Relaxed surfaces of MgTe4Li6 (P-4m2)

Miller indices refer to the conventional cell with roughly a = 4.6 Å, c = 13.0 Å. A slab's termination, or an adsorbate's site, needn't be the most stable one. Unless it was free, the lattice is the bulk crystal's, which may come from another functional.

A (102) slab (18 Li, 3 Mg and 12 Te atoms), relaxed in r2SCAN with the first 11 atoms held:
33
Lattice="4.5664 0 0 0 16.0056 0 0 0 23.7791" pbc="T T F"
Li 0 2.792 10.947
Mg 0 10.794 10.947
Li 2.283 14.743 10.91
Li 2.283 6.846 10.984
Te 0 0.144 11.888
Te 2.283 4.136 11.881
Te 0 8.122 11.87
Te 2.283 12.164 11.899
Li 2.283 1.489 12.822
Li 0 5.422 12.775
Li 0 13.561 12.869
Li 2.283 1.583 7.288
Li 0 5.452 7.343
Li 2.283 9.411 7.519
Te 0 2.811 8.021
Te 2.283 6.758 8.028
Te 2.283 14.88 7.992
Te 0 10.657 8.104
Mg 0 13.312 8.145
Li 0 0.372 9.199
Li 2.283 4.166 9.15
Li 0 7.918 9.163
Li 2.283 4.358 14.738
Li 2.283 12.063 14.723
Li 0 0.201 14.774
Mg 0 8.128 14.808
Te 0 5.507 15.513
Te 2.283 1.513 15.624
Te 0 13.51 15.633
Te 2.283 9.536 15.769
Li 0 2.943 16.272
Li 2.283 14.863 16.317
Li 0 10.887 16.509

A (114) slab (30 Li, 5 Mg and 20 Te atoms), relaxed in r2SCAN:
55
Lattice="6.4579 0 0 0 18.4279 0 0 0 23.6481" pbc="T T F"
Te 1.279 9.305 7.059
Te 1.691 0.152 7.185
Te 1.627 4.764 7.213
Li 6.439 6.893 7.239
Te 1.819 13.997 7.216
Li 0.235 2.452 7.408
Li 3.098 2.463 7.35
Li 0.318 16.258 7.435
Li 3.221 16.316 7.383
Li 2.848 7.2 7.645
Mg 2.659 11.493 7.845
Li 0.113 13.931 9.398
Li 0.116 0.178 9.486
Li 3.258 0.172 9.495
Te 4.877 2.466 9.469
Li 3.197 4.686 9.463
Te 4.797 7.021 9.515
Mg 6.402 9.333 9.496
Te 4.866 11.7 9.548
Li 3.315 14.111 9.542
Te 4.966 16.322 9.513
Li 0.045 4.813 9.553
Te 1.679 0.205 11.832
Li 0.012 2.434 11.75
Li 3.265 2.533 11.842
Mg 3.165 7.112 11.824
Te 1.608 9.454 11.795
Li 3.265 11.691 11.806
Te 1.679 14.02 11.816
Li 0.104 16.326 11.824
Li 3.311 16.326 11.824
Te 1.608 4.771 11.853
Li 0.012 11.791 11.898
Li 3.315 0.113 14.106
Te 4.866 2.524 14.1
Te 4.797 7.204 14.133
Li 0.045 9.411 14.095
Te 4.966 16.331 14.135
Mg 6.402 4.892 14.153
Li 3.197 9.539 14.185
Te 4.877 11.758 14.179
Li 0.116 14.047 14.162
Li 3.258 14.052 14.153
Li 0.113 0.294 14.25
Mg 2.659 2.732 15.803
Li 2.848 7.024 16.003
Li 0.235 11.773 16.241
Li 0.318 16.395 16.213
Li 3.098 11.762 16.298
Li 3.221 16.337 16.266
Te 1.819 0.228 16.432
Li 6.439 7.331 16.409
Te 1.627 9.461 16.435
Te 1.691 14.073 16.463
Te 1.279 4.92 16.589

A (203) slab (36 Li, 6 Mg and 24 Te atoms), relaxed in r2SCAN with the first 25 atoms held:
66
Lattice="4.5664 0 0 0 29.6438 0 0 0 27.4729" pbc="T T F"
Te 2.283 5.17 11.49
Mg 0 25.423 11.746
Te 0 1.211 12.001
Li 0 6.559 12.214
Li 2.283 21.511 12.282
Te 2.283 26.902 12.516
Li 2.283 2.663 12.758
Li 0 17.485 12.758
Te 0 22.889 13
Li 2.283 13.458 13.234
Li 0 28.41 13.302
Te 2.283 18.937 13.515
Mg 0 9.546 13.77
Te 0 14.978 14.026
Li 0 20.326 14.239
Li 2.283 5.634 14.307
Te 2.283 11.025 14.541
Li 0 1.608 14.783
Li 2.283 16.43 14.783
Te 0 7.012 15.024
Li 0 12.533 15.327
Li 2.283 27.225 15.259
Te 2.283 3.06 15.539
Mg 0 23.313 15.795
Te 0 28.744 16.051
Li 2.283 2.065 7.237
Te 0 3.424 7.872
Te 2.283 29.123 8.321
Li 2.283 23.63 8.517
Mg 0 27.582 8.658
Li 2.283 4.575 8.808
Li 0 19.682 8.842
Te 0 24.941 8.944
Li 0 1.118 9.289
Li 2.283 15.841 9.276
Te 2.283 21.064 9.36
Te 0 17.15 9.843
Te 2.283 13.246 10.321
Li 0 22.354 10.338
Li 2.283 7.794 10.642
Li 0 3.734 10.72
Mg 0 11.734 10.723
Li 2.283 18.628 10.805
Te 0 9.082 10.928
Li 0 14.891 11.335
Li 2.283 29.389 11.257
Li 2.283 19.571 16.321
Li 0 4.416 16.406
Te 2.283 24.821 16.575
Li 2.283 0.629 16.905
Li 0 15.438 16.888
Te 0 20.823 16.918
Li 0 26.205 17.151
Li 2.283 11.328 17.368
Te 2.283 16.855 17.546
Mg 0 7.419 17.952
Li 0 18.367 17.999
Te 0 12.879 18.066
Li 2.283 3.636 18.444
Li 2.283 14.306 18.583
Te 2.283 8.963 18.698
Li 0 29.522 18.826
Te 0 4.948 19.035
Li 0 10.375 19.284
Te 2.283 1.023 19.618
Li 0 2.503 20.174

A (101) slab (18 Li, 3 Mg and 12 Te atoms), relaxed in r2SCAN with the first 13 atoms held:
33
Lattice="4.5664 0 0 0 13.9148 0 0 0 27.2664" pbc="T T F"
Li 0 0.185 11.479
Li 2.283 7.125 11.474
Te 0 8.593 11.983
Li 0 3.211 12.531
Te 2.283 4.758 13.068
Li 0 6.237 13.582
Li 2.283 13.211 13.588
Te 0 0.915 14.15
Li 2.283 2.462 14.687
Mg 0 9.419 14.687
Te 2.283 10.995 15.235
Li 2.283 5.627 15.787
Li 0 12.601 15.793
Li 2.283 8.845 7.482
Te 0 10.117 7.715
Li 0 4.804 8.409
Te 2.283 6.233 8.772
Li 0 7.794 9.109
Li 2.283 0.891 9.391
Te 0 2.411 9.845
Li 2.283 3.964 10.299
Mg 0 10.921 10.251
Te 2.283 12.536 10.971
Te 0 7.095 16.398
Li 0 1.744 16.765
Te 2.283 3.287 17.474
Li 0 4.673 17.772
Li 2.283 11.786 17.907
Mg 0 8.802 18.451
Te 0 13.368 18.542
Li 2.283 0.93 18.781
Te 2.283 9.63 19.844
Li 0 11.326 20.233
